Relaxed structures from a DFT study of In in place of Al at the 180° domain wall on (11-20) in wurtzite AlN

They can include metastable forms and reference structures, such as a clean host or a free molecule. Learned potentials proposed many of the starting structures, and made any amorphous part.

The defect with the wall at one place (Al119InN120), relaxed in r2SCAN+rVV10:
240
Lattice="9.9454 0 0 0 10.7515 0 -0.0003 2.6871 23.3518" pbc="T T T"
N 2.795 2.966 0.821
Al 4.709 2.978 0.826
N 7.766 2.968 0.824
Al 9.68 2.979 0.832
N 0.309 4.741 0.82
Al 2.223 4.729 0.824
N 5.28 4.742 0.819
Al 7.194 4.731 0.825
N 2.795 8.342 0.819
N 7.767 8.343 0.82
Al 4.709 8.354 0.824
Al 9.681 8.355 0.826
N 0.309 10.116 0.823
Al 2.224 10.105 0.826
N 5.28 10.117 0.82
Al 7.195 10.106 0.825
Al 4.696 0.272 2.346
Al 9.668 0.273 2.346
Al 2.209 2.059 2.346
Al 7.181 2.06 2.347
Al 4.695 5.649 2.344
Al 9.668 5.649 2.344
N 2.805 5.651 2.348
N 7.778 5.651 2.349
N 0.319 7.433 2.35
Al 2.209 7.435 2.345
N 5.292 7.434 2.349
Al 7.182 7.436 2.345
N 2.806 0.274 2.35
N 7.778 0.275 2.35
N 0.319 2.057 2.353
N 5.291 2.057 2.351
N 2.801 2.957 3.899
Al 4.698 2.959 3.899
N 7.773 2.958 3.899
Al 9.671 2.959 3.899
Al 2.212 4.749 3.896
Al 7.184 4.749 3.896
N 0.315 4.75 3.894
N 5.287 4.75 3.896
N 2.801 8.333 3.898
Al 4.698 8.335 3.898
N 7.774 8.334 3.897
Al 9.671 8.335 3.897
N 0.314 10.126 3.898
Al 2.212 10.124 3.898
N 5.287 10.126 3.898
Al 7.184 10.125 3.898
N 0.319 2.057 5.445
N 5.292 2.057 5.447
Al 4.696 5.648 5.448
Al 9.668 5.649 5.444
N 2.807 5.651 5.443
N 7.778 5.651 5.444
N 0.319 7.433 5.445
N 5.292 7.434 5.446
Al 7.182 7.436 5.45
N 2.806 11.025 5.446
N 7.778 11.027 5.447
Al 2.209 2.059 5.451
Al 7.182 2.06 5.451
Al 2.209 7.435 5.45
Al 4.696 11.024 5.451
Al 9.668 11.024 5.45
N 2.795 2.964 6.976
Al 4.709 2.977 6.972
N 7.766 2.968 6.976
Al 9.681 2.978 6.968
N 0.312 4.739 6.963
Al 2.227 4.728 6.966
N 5.278 4.741 6.974
Al 7.193 4.73 6.968
N 2.794 8.341 6.977
N 7.766 8.343 6.975
Al 4.709 8.354 6.972
Al 9.681 8.355 6.968
N 0.309 10.116 6.974
Al 2.224 10.104 6.971
N 5.28 10.117 6.977
Al 7.195 10.106 6.971
Al 2.896 2.04 8.611
Al 7.869 2.042 8.61
N 9.783 2.05 8.598
N 4.811 2.053 8.607
Al 0.411 5.668 8.589
N 2.326 5.654 8.601
Al 5.38 5.666 8.607
N 7.293 5.656 8.599
Al 2.897 7.417 8.611
N 4.81 7.43 8.607
Al 7.867 7.418 8.609
N 9.783 7.429 8.601
Al 0.409 11.039 8.607
N 2.324 11.028 8.607
Al 5.382 11.041 8.613
N 7.297 11.03 8.606
Al 0.421 2.96 10.12
N 2.312 2.961 10.136
Al 5.396 2.961 10.133
N 7.287 2.963 10.137
Al 2.909 4.746 10.126
N 4.797 4.745 10.132
Al 7.883 4.749 10.121
N 9.772 4.745 10.097
Al 0.423 8.333 10.128
N 2.313 8.335 10.139
Al 5.396 8.335 10.133
N 7.287 8.337 10.135
Al 2.911 10.12 10.132
N 4.8 10.12 10.138
Al 7.881 10.122 10.131
N 9.772 10.114 10.13
Al 0.42 5.638 11.642
N 9.777 2.043 11.661
Al 2.906 2.06 11.686
N 4.801 2.061 11.684
Al 7.88 2.056 11.684
N 2.322 5.641 11.689
Al 5.396 5.652 11.676
N 7.282 5.654 11.668
Al 2.904 7.437 11.693
N 4.799 7.44 11.688
Al 7.881 7.439 11.688
N 9.783 7.438 11.69
Al 0.423 11.021 11.672
N 2.32 11.019 11.686
Al 5.391 11.022 11.688
N 7.286 11.02 11.683
N 9.71 4.656 13.075
Al 0.419 2.922 13.21
Al 5.396 2.941 13.24
N 7.282 2.935 13.241
N 2.321 2.96 13.24
Al 2.96 4.738 13.222
N 4.849 4.742 13.228
Al 7.841 4.732 13.211
N 2.321 8.335 13.249
Al 5.396 8.345 13.231
N 7.282 8.346 13.226
Al 0.419 8.378 13.227
Al 2.905 10.133 13.243
N 4.801 10.133 13.243
Al 7.879 10.134 13.237
N 9.777 10.16 13.228
Al 2.903 2.065 14.799
N 4.799 2.061 14.799
Al 7.881 2.06 14.799
N 9.782 2.073 14.799
In 0.415 5.645 14.799
N 2.529 5.645 14.799
Al 5.398 5.646 14.799
N 7.318 5.645 14.799
Al 2.96 7.463 14.799
N 4.849 7.457 14.799
Al 7.84 7.475 14.799
N 9.71 7.632 14.799
Al 0.417 11.029 14.799
N 2.315 11.024 14.799
Al 5.393 11.022 14.799
N 7.293 11.018 14.799
N 2.321 8.335 16.349
Al 0.419 2.923 16.387
Al 5.396 2.941 16.357
N 7.282 2.934 16.357
N 2.321 2.959 16.358
Al 2.96 4.738 16.375
N 4.849 4.742 16.369
Al 7.841 4.732 16.386
Al 5.396 8.345 16.366
N 7.282 8.346 16.372
Al 0.419 8.378 16.37
Al 2.906 10.133 16.354
N 4.801 10.133 16.355
Al 7.88 10.134 16.36
N 9.777 10.16 16.37
N 9.71 4.656 16.522
N 2.322 5.641 17.907
Al 5.396 5.651 17.924
N 7.282 5.654 17.929
Al 2.903 7.438 17.906
N 4.799 7.439 17.909
Al 7.88 7.44 17.912
N 9.783 7.437 17.906
Al 0.423 11.02 17.928
N 2.32 11.02 17.912
Al 5.391 11.021 17.912
N 7.286 11.02 17.915
Al 2.906 12.812 17.914
N 4.801 12.811 17.913
Al 7.88 12.808 17.916
N 9.776 12.793 17.936
Al 0.42 5.638 17.957
Al 0.418 2.958 19.473
N 2.317 2.957 19.464
Al 5.393 2.959 19.461
N 7.291 2.959 19.463
Al 2.906 4.748 19.466
N 4.801 4.75 19.468
N 9.777 4.749 19.502
Al 7.881 4.751 19.471
Al 0.42 8.33 19.465
N 2.317 8.33 19.461
Al 5.393 8.333 19.46
N 7.291 8.332 19.465
Al 2.908 10.122 19.461
N 4.804 10.124 19.462
Al 7.878 10.123 19.462
N 9.776 10.118 19.471
Al 0.425 5.649 21.039
Al 5.395 5.648 21.021
N 2.315 5.65 21.016
N 7.284 5.65 21.02
Al 2.91 7.435 21.016
N 4.8 7.433 21.011
Al 7.881 7.434 21.019
N 9.772 7.432 21.016
Al 0.423 11.022 21.02
N 2.314 11.024 21.01
Al 5.396 11.023 21.015
N 7.286 11.025 21.012
Al 2.91 12.809 21.017
N 4.8 12.809 21.011
Al 7.882 12.81 21.018
N 9.772 12.806 21.02
Al 0.409 2.976 22.542
N 2.325 2.965 22.543
Al 5.382 2.977 22.537
N 7.296 2.966 22.543
Al 2.897 4.727 22.54
N 4.811 4.74 22.545
Al 7.869 4.729 22.543
N 2.324 8.342 22.541
N 7.296 8.343 22.543
Al 0.409 8.355 22.539
Al 5.382 8.354 22.536
Al 2.896 10.104 22.537
N 4.811 10.117 22.541
Al 7.868 10.105 22.537
N 9.783 10.116 22.545
N 9.784 4.739 22.556

The defect with the wall at one place (Al119InN120), relaxed in r2SCAN+rVV10:
240
Lattice="9.9454 0 0 0 10.7515 0 -0.0003 2.6871 23.3518" pbc="T T T"
N 2.803 2.967 0.812
Al 4.718 2.978 0.818
N 7.776 2.965 0.813
Al 9.691 2.976 0.813
N 0.317 4.738 0.804
Al 2.231 4.73 0.816
N 5.289 4.741 0.813
Al 7.204 4.728 0.817
N 2.807 8.345 0.805
N 7.774 8.343 0.806
Al 4.72 8.355 0.813
Al 9.689 8.357 0.795
N 0.317 10.118 0.807
Al 2.233 10.106 0.815
N 5.29 10.118 0.813
Al 7.204 10.106 0.818
N 2.813 0.274 2.341
Al 4.704 0.272 2.339
N 7.787 0.272 2.345
Al 9.677 0.27 2.334
N 0.328 2.051 2.336
Al 2.219 2.059 2.337
N 5.3 2.057 2.344
Al 7.189 2.057 2.338
Al 4.704 5.649 2.338
N 7.788 5.65 2.342
Al 9.679 5.648 2.326
N 2.813 5.652 2.342
N 0.328 7.433 2.303
Al 2.217 7.438 2.327
N 5.303 7.434 2.338
Al 7.191 7.435 2.332
Al 9.68 8.327 3.848
N 2.814 2.957 3.889
Al 4.709 2.959 3.894
N 7.78 2.956 3.891
Al 9.677 2.958 3.878
N 0.323 4.732 3.866
Al 2.22 4.744 3.89
N 5.299 4.749 3.89
Al 7.194 4.748 3.892
N 2.818 8.343 3.874
Al 4.703 8.34 3.882
N 7.778 8.329 3.895
N 0.317 10.127 3.897
Al 2.219 10.128 3.894
N 5.301 10.129 3.894
Al 7.196 10.125 3.899
N 0.389 7.345 5.281
N 0.323 2.097 5.434
Al 2.22 2.071 5.443
N 5.299 2.07 5.449
Al 7.195 2.07 5.449
N 2.818 5.623 5.447
Al 4.704 5.63 5.446
N 7.779 5.649 5.446
Al 9.681 5.612 5.416
Al 2.259 7.421 5.418
N 5.251 7.43 5.434
Al 7.14 7.427 5.428
N 2.818 11.035 5.432
Al 4.703 11.033 5.438
Al 9.68 11.066 5.433
N 7.779 11.024 5.455
N 2.807 2.955 7.005
Al 4.707 2.958 7.005
N 7.785 2.961 7.005
Al 9.684 2.966 7.005
Al 2.219 4.749 7.005
N 5.301 4.75 7.005
N 0.318 4.762 7.005
Al 7.197 4.754 7.005
N 2.78 8.334 7.005
Al 4.701 8.334 7.005
N 7.571 8.334 7.004
In 9.684 8.333 7.005
N 5.251 10.146 7.005
Al 2.259 10.164 7.005
Al 7.139 10.152 7.005
N 0.389 10.32 7.005
N 0.323 2.097 8.575
Al 2.22 2.071 8.566
N 5.299 2.07 8.56
Al 7.194 2.07 8.56
N 2.818 5.623 8.562
Al 4.703 5.63 8.563
N 7.779 5.648 8.563
Al 9.681 5.612 8.592
Al 2.259 7.421 8.591
N 5.251 7.43 8.575
Al 7.139 7.426 8.581
N 2.817 11.034 8.578
Al 4.703 11.034 8.571
N 7.778 11.024 8.555
Al 9.68 11.067 8.576
N 0.39 7.345 8.728
N 2.814 2.957 10.12
Al 4.71 2.958 10.118
N 7.78 2.956 10.117
Al 9.677 2.957 10.134
N 0.323 4.731 10.142
Al 2.22 4.745 10.121
N 5.299 4.748 10.118
Al 7.194 4.749 10.12
N 2.818 8.343 10.135
Al 4.704 8.339 10.13
N 7.778 8.33 10.113
N 0.317 10.126 10.112
Al 2.219 10.128 10.117
N 5.301 10.128 10.114
Al 7.197 10.126 10.112
Al 9.68 8.326 10.163
N 0.324 2.055 11.676
Al 2.222 2.06 11.668
N 5.296 2.061 11.668
Al 7.192 2.059 11.666
N 2.809 5.647 11.669
Al 4.707 5.647 11.666
N 7.783 5.646 11.67
Al 9.682 5.646 11.678
N 0.323 7.438 11.708
Al 2.219 7.439 11.677
N 5.298 7.438 11.674
Al 7.194 7.436 11.672
N 2.809 11.02 11.671
Al 4.707 11.021 11.666
N 7.783 11.019 11.666
Al 9.68 11.019 11.671
N 2.814 2.962 13.218
Al 4.704 2.96 13.221
N 7.786 2.961 13.216
Al 9.677 2.958 13.226
N 0.328 4.742 13.225
Al 2.218 4.747 13.224
N 5.3 4.745 13.216
Al 7.19 4.746 13.223
N 2.816 8.339 13.226
Al 4.705 8.336 13.226
N 7.785 8.339 13.222
Al 9.675 8.337 13.244
N 0.328 10.121 13.222
Al 2.218 10.123 13.225
N 5.3 10.122 13.216
Al 7.189 10.123 13.222
Al 2.232 2.042 14.743
Al 7.204 2.041 14.742
N 5.289 2.054 14.747
N 2.803 5.654 14.749
Al 4.718 5.665 14.743
N 7.775 5.653 14.748
Al 9.691 5.665 14.748
Al 2.231 7.417 14.748
Al 7.203 7.416 14.745
N 2.803 11.031 14.749
Al 4.718 11.042 14.742
N 7.775 11.03 14.747
Al 9.69 11.043 14.745
N 0.317 2.053 14.751
N 0.316 7.427 14.762
N 5.289 7.428 14.75
Al 0.419 2.978 16.384
N 2.334 2.967 16.378
Al 5.391 2.978 16.382
N 7.305 2.966 16.377
Al 2.905 4.729 16.383
N 4.82 4.741 16.377
Al 7.876 4.728 16.383
N 9.791 4.74 16.381
N 2.334 8.344 16.381
N 7.305 8.342 16.379
Al 0.42 8.355 16.389
Al 5.391 8.354 16.384
Al 2.906 10.106 16.382
N 4.82 10.117 16.376
Al 7.877 10.105 16.382
N 9.791 10.117 16.377
Al 2.918 2.06 17.903
Al 7.891 2.059 17.902
Al 0.432 5.648 17.904
Al 5.404 5.648 17.903
N 7.294 5.65 17.908
N 2.322 5.65 17.908
Al 2.919 7.435 17.905
N 4.809 7.433 17.909
Al 7.891 7.435 17.904
N 9.781 7.432 17.911
Al 0.432 11.024 17.901
N 2.322 11.027 17.907
Al 5.405 11.024 17.902
N 7.295 11.026 17.906
N 4.809 12.809 17.907
N 9.781 12.809 17.907
Al 0.429 2.959 19.455
N 2.326 2.958 19.455
Al 5.402 2.959 19.455
N 7.299 2.957 19.455
Al 2.916 4.749 19.456
Al 7.889 4.748 19.456
N 9.786 4.75 19.456
N 4.813 4.75 19.456
Al 0.429 8.335 19.456
N 2.327 8.333 19.457
Al 5.402 8.334 19.456
N 7.299 8.333 19.456
Al 2.916 10.124 19.454
N 4.813 10.126 19.454
Al 7.888 10.124 19.454
N 9.786 10.126 19.452
Al 0.432 5.648 21.008
Al 5.404 5.647 21.009
N 7.294 5.649 21.004
N 2.322 5.65 21.004
Al 2.918 7.435 21.009
N 4.808 7.432 21.004
Al 7.891 7.434 21.008
N 9.781 7.432 21.003
Al 0.432 11.024 21.002
N 2.322 11.026 21.002
Al 5.404 11.024 21.006
N 7.293 11.026 21
Al 2.918 12.811 21.008
N 4.808 12.809 21.004
Al 7.89 12.811 21.008
N 9.781 12.809 21.003
Al 0.419 2.979 22.526
N 2.334 2.967 22.533
Al 5.391 2.978 22.529
N 7.305 2.965 22.534
Al 2.905 4.73 22.529
N 4.82 4.741 22.535
Al 7.876 4.728 22.529
N 9.791 4.74 22.531
N 2.334 8.343 22.534
N 7.305 8.339 22.534
Al 0.419 8.354 22.525
Al 5.391 8.352 22.529
Al 2.907 10.106 22.525
N 4.822 10.116 22.531
Al 7.873 10.103 22.524
N 9.787 10.115 22.521

The defect with the wall at one place (Al119InN120), relaxed in r2SCAN+rVV10:
240
Lattice="9.9454 0 0 0 10.7515 0 -0.0003 2.6871 23.3518" pbc="T T T"
N 2.795 2.966 0.815
Al 4.71 2.978 0.82
N 7.768 2.966 0.815
Al 9.682 2.978 0.82
N 0.309 4.74 0.816
Al 2.224 4.729 0.82
N 5.281 4.741 0.816
Al 7.196 4.729 0.821
N 2.795 8.342 0.816
N 7.767 8.342 0.817
Al 4.71 8.353 0.821
Al 9.682 8.354 0.821
N 0.309 10.116 0.811
Al 2.224 10.104 0.818
N 5.281 10.116 0.814
Al 7.195 10.105 0.819
N 2.807 0.274 2.342
Al 4.697 0.272 2.338
N 7.779 0.275 2.342
Al 9.669 0.272 2.334
N 0.32 2.057 2.344
Al 2.21 2.059 2.34
N 5.292 2.057 2.345
Al 7.183 2.06 2.34
N 2.806 5.649 2.345
Al 4.697 5.647 2.341
N 7.779 5.65 2.346
Al 9.669 5.647 2.34
N 0.32 7.432 2.344
Al 2.21 7.434 2.34
N 5.292 7.432 2.346
Al 7.182 7.435 2.341
N 2.802 2.956 3.893
Al 4.699 2.958 3.894
N 7.774 2.957 3.893
Al 9.671 2.959 3.891
N 0.315 4.75 3.892
Al 2.212 4.747 3.893
N 5.288 4.75 3.894
Al 7.186 4.749 3.894
N 2.802 8.332 3.894
Al 4.699 8.333 3.894
N 7.775 8.332 3.894
Al 9.672 8.333 3.89
N 0.316 10.124 3.881
Al 2.213 10.123 3.889
N 5.289 10.125 3.89
Al 7.185 10.124 3.889
N 0.32 2.056 5.438
Al 2.21 2.057 5.444
N 5.293 2.058 5.444
Al 7.183 2.06 5.447
N 2.807 5.648 5.441
Al 4.697 5.646 5.447
N 7.778 5.649 5.445
Al 9.669 5.646 5.445
N 0.319 7.43 5.437
Al 2.209 7.433 5.445
N 5.294 7.431 5.443
Al 7.184 7.436 5.448
N 2.81 11.026 5.436
Al 4.697 11.023 5.441
N 7.778 11.027 5.436
Al 9.669 11.023 5.428
N 0.322 10.115 6.936
N 2.791 2.96 6.975
Al 4.705 2.975 6.97
N 7.771 2.966 6.972
Al 9.684 2.975 6.964
N 0.314 4.734 6.965
Al 2.228 4.725 6.965
N 5.278 4.738 6.975
Al 7.194 4.728 6.969
N 2.796 8.337 6.972
N 7.767 8.347 6.974
Al 4.71 8.351 6.968
Al 9.683 8.356 6.96
Al 2.232 10.101 6.958
N 5.276 10.116 6.968
Al 7.192 10.109 6.961
Al 2.89 2.039 8.614
Al 7.87 2.047 8.61
N 4.802 2.055 8.609
N 9.79 2.055 8.608
N 2.329 5.648 8.602
Al 0.414 5.662 8.593
Al 5.38 5.664 8.61
N 7.292 5.653 8.602
Al 2.897 7.413 8.607
N 4.808 7.426 8.603
Al 7.872 7.412 8.604
N 9.785 7.408 8.578
Al 0.406 11.035 8.562
N 2.326 11.022 8.605
Al 5.383 11.048 8.598
N 7.284 11.044 8.589
N 9.704 10.028 9.968
Al 0.422 3.004 10.121
N 2.316 2.962 10.146
Al 5.399 2.971 10.125
N 7.278 2.975 10.124
Al 2.909 4.753 10.136
N 4.797 4.753 10.142
Al 7.883 4.756 10.131
N 9.773 4.779 10.126
Al 0.422 8.301 10.102
N 2.317 8.338 10.137
Al 5.399 8.319 10.133
N 7.278 8.314 10.138
Al 2.961 10.11 10.113
N 4.843 10.113 10.126
Al 7.842 10.106 10.103
Al 2.96 2.086 11.696
N 4.849 2.082 11.695
Al 7.84 2.099 11.696
N 9.709 2.256 11.694
N 2.315 5.647 11.694
Al 5.393 5.646 11.697
N 7.293 5.642 11.695
Al 0.416 5.653 11.696
Al 2.903 7.44 11.696
N 4.799 7.437 11.694
Al 7.881 7.436 11.696
N 9.782 7.45 11.693
In 0.414 11.02 11.694
N 2.528 11.019 11.693
Al 5.397 11.021 11.696
N 7.318 11.02 11.694
N 2.321 2.959 13.245
Al 2.905 4.756 13.249
Al 0.419 3.001 13.265
Al 5.396 2.969 13.262
N 7.281 2.97 13.268
N 4.801 4.757 13.251
Al 7.879 4.758 13.256
N 9.777 4.784 13.266
Al 0.419 8.298 13.282
N 2.321 8.335 13.253
Al 5.396 8.316 13.252
N 7.282 8.31 13.252
Al 2.959 10.113 13.27
N 4.848 10.117 13.265
Al 7.84 10.108 13.281
N 9.709 10.031 13.417
Al 2.903 2.061 14.802
N 4.798 2.063 14.805
Al 7.88 2.063 14.807
N 9.782 2.061 14.802
Al 0.422 5.644 14.824
N 2.32 5.643 14.807
Al 5.39 5.645 14.808
N 7.286 5.644 14.81
Al 2.906 7.435 14.81
N 4.801 7.435 14.809
Al 7.88 7.431 14.811
N 9.776 7.417 14.832
N 2.321 11.016 14.803
Al 5.396 11.026 14.82
N 7.281 11.03 14.825
Al 0.42 11.013 14.852
Al 0.419 2.954 16.362
N 2.316 2.955 16.356
Al 5.393 2.956 16.358
N 7.29 2.956 16.36
Al 2.907 4.746 16.358
N 4.803 4.747 16.358
Al 7.877 4.747 16.359
N 9.776 4.741 16.365
Al 0.417 8.332 16.37
N 2.316 8.333 16.359
Al 5.393 8.334 16.358
N 7.29 8.335 16.358
Al 2.906 10.124 16.363
N 4.801 10.124 16.363
Al 7.88 10.126 16.368
N 9.777 10.124 16.396
Al 2.907 2.061 17.909
N 4.804 2.061 17.908
Al 7.878 2.06 17.912
Al 0.419 5.643 17.913
N 2.317 5.644 17.908
Al 5.392 5.644 17.909
N 7.29 5.645 17.909
Al 2.906 7.436 17.91
N 4.804 7.436 17.908
Al 7.878 7.437 17.911
N 9.776 7.433 17.917
Al 0.421 11.021 17.931
N 2.318 11.022 17.913
Al 5.391 11.02 17.913
N 7.288 11.022 17.916
N 9.776 12.811 17.913
Al 0.42 2.958 19.46
N 2.318 2.957 19.459
Al 5.393 2.958 19.457
N 7.29 2.957 19.461
Al 2.907 4.748 19.458
N 4.804 4.749 19.459
Al 7.879 4.748 19.458
N 9.776 4.748 19.463
Al 0.42 8.332 19.463
N 2.318 8.332 19.46
Al 5.393 8.333 19.458
N 7.29 8.332 19.461
Al 2.908 10.123 19.461
N 4.804 10.124 19.463
Al 7.879 10.123 19.463
N 9.776 10.123 19.473
Al 0.423 5.647 21.014
N 2.314 5.649 21.007
Al 5.396 5.647 21.012
N 7.286 5.649 21.008
Al 2.91 7.434 21.013
N 4.8 7.432 21.008
Al 7.882 7.434 21.014
N 9.772 7.431 21.011
Al 0.424 11.023 21.02
N 2.314 11.025 21.01
Al 5.396 11.023 21.015
N 7.286 11.025 21.011
Al 2.91 12.81 21.012
N 4.8 12.808 21.007
Al 7.882 12.81 21.013
N 9.773 12.808 21.009
Al 0.41 2.978 22.532
N 2.325 2.966 22.537
Al 5.382 2.977 22.532
N 7.297 2.966 22.538
Al 2.897 4.728 22.532
N 4.811 4.74 22.538
Al 7.869 4.728 22.533
N 9.784 4.74 22.538
N 2.325 8.341 22.538
N 7.297 8.341 22.539
Al 0.41 8.353 22.534
Al 5.383 8.352 22.533
Al 2.897 10.103 22.534
N 4.811 10.115 22.539
Al 7.869 10.104 22.535
N 9.783 10.115 22.542

The defect with the wall at one place (Al119InN120), relaxed in r2SCAN+rVV10:
240
Lattice="9.9454 0 0 0 10.7515 0 -0.0003 2.6871 23.3518" pbc="T T T"
N 2.794 2.966 0.815
Al 4.708 2.978 0.82
N 7.766 2.967 0.814
Al 9.681 2.979 0.82
N 0.308 4.74 0.816
Al 2.223 4.729 0.821
N 5.28 4.741 0.815
Al 7.194 4.729 0.82
N 2.794 8.342 0.816
N 7.766 8.342 0.816
Al 4.709 8.354 0.82
Al 9.681 8.354 0.821
N 0.308 10.116 0.811
Al 2.222 10.104 0.819
N 5.279 10.117 0.813
Al 7.194 10.105 0.818
N 2.804 0.274 2.343
Al 4.694 0.273 2.337
N 7.777 0.275 2.34
Al 9.667 0.273 2.333
N 0.318 2.058 2.344
Al 2.208 2.059 2.339
N 5.29 2.058 2.344
Al 7.181 2.06 2.338
N 2.805 5.649 2.346
Al 4.694 5.648 2.34
Al 9.667 5.648 2.339
N 7.777 5.65 2.344
N 0.318 7.432 2.344
Al 2.208 7.434 2.34
N 5.291 7.433 2.345
Al 7.181 7.435 2.34
N 2.8 2.957 3.893
Al 4.697 2.958 3.894
N 7.772 2.959 3.89
Al 9.669 2.959 3.893
N 0.314 4.749 3.891
Al 2.211 4.749 3.895
N 5.286 4.75 3.893
Al 7.184 4.75 3.894
N 2.801 8.333 3.892
Al 4.698 8.333 3.894
N 7.773 8.334 3.892
Al 9.67 8.333 3.892
N 0.315 10.124 3.881
Al 2.212 10.124 3.892
N 5.286 10.125 3.888
Al 7.183 10.125 3.888
N 0.312 2.061 5.441
Al 2.209 2.06 5.441
N 5.285 2.062 5.444
Al 7.183 2.062 5.438
N 2.8 5.644 5.446
Al 4.697 5.646 5.441
N 7.773 5.647 5.442
Al 9.671 5.645 5.439
N 0.313 7.436 5.44
Al 2.21 7.436 5.44
N 5.288 7.437 5.443
Al 7.186 7.438 5.441
N 2.799 11.021 5.441
Al 4.695 11.023 5.434
N 7.772 11.023 5.433
Al 9.67 11.022 5.423
N 2.799 2.956 6.996
Al 4.688 2.961 6.995
N 7.778 2.965 6.987
Al 9.668 2.957 6.995
N 0.318 4.739 6.987
Al 2.208 4.743 6.998
N 5.289 4.745 6.992
Al 7.179 4.748 6.993
N 2.806 8.337 6.989
Al 4.694 8.335 6.994
N 7.778 8.34 6.994
Al 9.671 8.338 6.994
N 0.319 10.124 6.964
Al 2.211 10.124 6.997
N 5.288 10.12 6.979
Al 7.173 10.124 6.981
N 0.305 2.049 8.532
Al 2.227 2.03 8.528
N 5.27 2.065 8.525
Al 7.184 2.057 8.512
N 2.797 5.646 8.524
Al 4.709 5.663 8.519
N 7.764 5.654 8.518
Al 9.679 5.668 8.502
N 0.326 7.411 8.5
Al 2.234 7.411 8.512
N 5.274 7.428 8.521
Al 7.191 7.415 8.516
N 2.811 11.02 8.528
Al 4.732 11.045 8.508
N 7.731 11.045 8.503
Al 9.648 11.04 8.469
N 9.717 10.013 10.002
Al 0.411 3.024 10.146
N 7.288 2.984 10.143
N 9.79 4.781 10.145
Al 0.411 8.31 10.138
Al 2.963 10.083 10.149
N 4.87 10.113 10.14
Al 7.829 10.089 10.128
N 2.329 2.964 10.163
Al 5.387 2.994 10.157
Al 2.896 4.735 10.166
Al 7.874 4.742 10.161
N 4.809 4.753 10.164
N 2.334 8.336 10.156
Al 5.387 8.335 10.166
N 7.287 8.316 10.162
Al 2.965 2.081 11.69
N 4.846 2.078 11.697
Al 7.845 2.098 11.69
N 9.708 2.253 11.696
N 2.313 5.648 11.699
Al 5.399 5.648 11.694
N 7.291 5.646 11.698
Al 0.422 5.653 11.696
Al 2.908 7.434 11.694
N 4.796 7.433 11.699
Al 7.886 7.434 11.694
N 9.78 7.442 11.701
In 0.421 11.025 11.691
N 2.528 11.018 11.696
Al 5.407 11.024 11.692
N 7.318 11.025 11.695
N 2.324 2.956 13.244
Al 0.421 3.001 13.268
Al 5.398 2.969 13.264
N 7.283 2.969 13.267
Al 2.908 4.753 13.253
N 4.803 4.757 13.252
Al 7.881 4.757 13.259
N 9.778 4.782 13.267
Al 0.421 8.299 13.286
N 2.323 8.332 13.255
Al 5.399 8.317 13.256
N 7.284 8.31 13.254
Al 2.962 10.111 13.274
N 4.851 10.117 13.264
Al 7.843 10.107 13.282
N 9.712 10.032 13.416
Al 2.904 2.06 14.802
N 4.8 2.062 14.805
Al 7.881 2.063 14.806
N 9.784 2.06 14.802
Al 0.424 5.643 14.825
N 2.321 5.642 14.808
Al 5.392 5.644 14.808
N 7.287 5.644 14.811
Al 2.907 7.434 14.811
N 4.802 7.435 14.81
Al 7.881 7.431 14.812
N 9.777 7.417 14.834
N 2.323 11.015 14.804
Al 5.397 11.025 14.819
N 7.283 11.029 14.825
Al 0.421 11.012 14.852
Al 0.42 2.953 16.363
N 2.317 2.954 16.356
Al 5.394 2.956 16.358
N 7.292 2.956 16.36
Al 2.908 4.745 16.359
N 4.804 4.746 16.358
Al 7.878 4.747 16.36
N 9.777 4.74 16.366
Al 0.419 8.332 16.371
N 2.317 8.332 16.36
Al 5.394 8.333 16.359
N 7.292 8.334 16.359
Al 2.907 10.123 16.364
N 4.802 10.124 16.363
Al 7.881 10.126 16.369
N 9.777 10.123 16.397
Al 2.907 2.061 17.909
N 4.804 2.06 17.908
Al 7.878 2.06 17.912
Al 0.42 5.642 17.914
N 2.318 5.644 17.908
Al 5.393 5.644 17.909
N 7.29 5.645 17.91
Al 2.907 7.436 17.911
N 4.804 7.435 17.909
Al 7.879 7.436 17.912
N 9.776 7.432 17.918
Al 0.422 11.021 17.931
N 2.319 11.022 17.914
Al 5.392 11.02 17.914
N 7.288 11.021 17.916
N 9.777 12.81 17.914
Al 0.42 2.958 19.46
N 2.318 2.957 19.459
Al 5.393 2.958 19.457
N 7.29 2.957 19.461
Al 2.907 4.748 19.458
N 4.804 4.749 19.459
Al 7.879 4.748 19.459
N 9.776 4.748 19.463
Al 0.42 8.332 19.463
N 2.318 8.332 19.461
Al 5.393 8.332 19.459
N 7.29 8.332 19.461
Al 2.908 10.123 19.462
N 4.804 10.123 19.463
Al 7.879 10.123 19.463
N 9.776 10.123 19.474
Al 0.423 5.647 21.015
N 2.313 5.649 21.008
Al 5.396 5.647 21.012
N 7.286 5.649 21.008
Al 2.91 7.433 21.014
N 4.799 7.432 21.008
Al 7.882 7.434 21.014
N 9.772 7.431 21.012
Al 0.424 11.023 21.02
N 2.314 11.025 21.01
Al 5.396 11.023 21.014
N 7.285 11.025 21.011
Al 2.91 12.81 21.012
N 4.8 12.808 21.007
Al 7.882 12.81 21.013
N 9.772 12.808 21.009
Al 0.41 2.978 22.532
N 2.324 2.966 22.537
Al 5.381 2.978 22.531
N 7.296 2.966 22.537
Al 2.896 4.728 22.532
N 4.81 4.74 22.537
Al 7.868 4.728 22.532
N 9.783 4.74 22.538
N 2.324 8.341 22.538
N 7.296 8.341 22.538
Al 0.409 8.353 22.535
Al 5.382 8.353 22.533
Al 2.896 10.103 22.534
N 4.81 10.116 22.539
Al 7.868 10.104 22.534
N 9.783 10.115 22.542
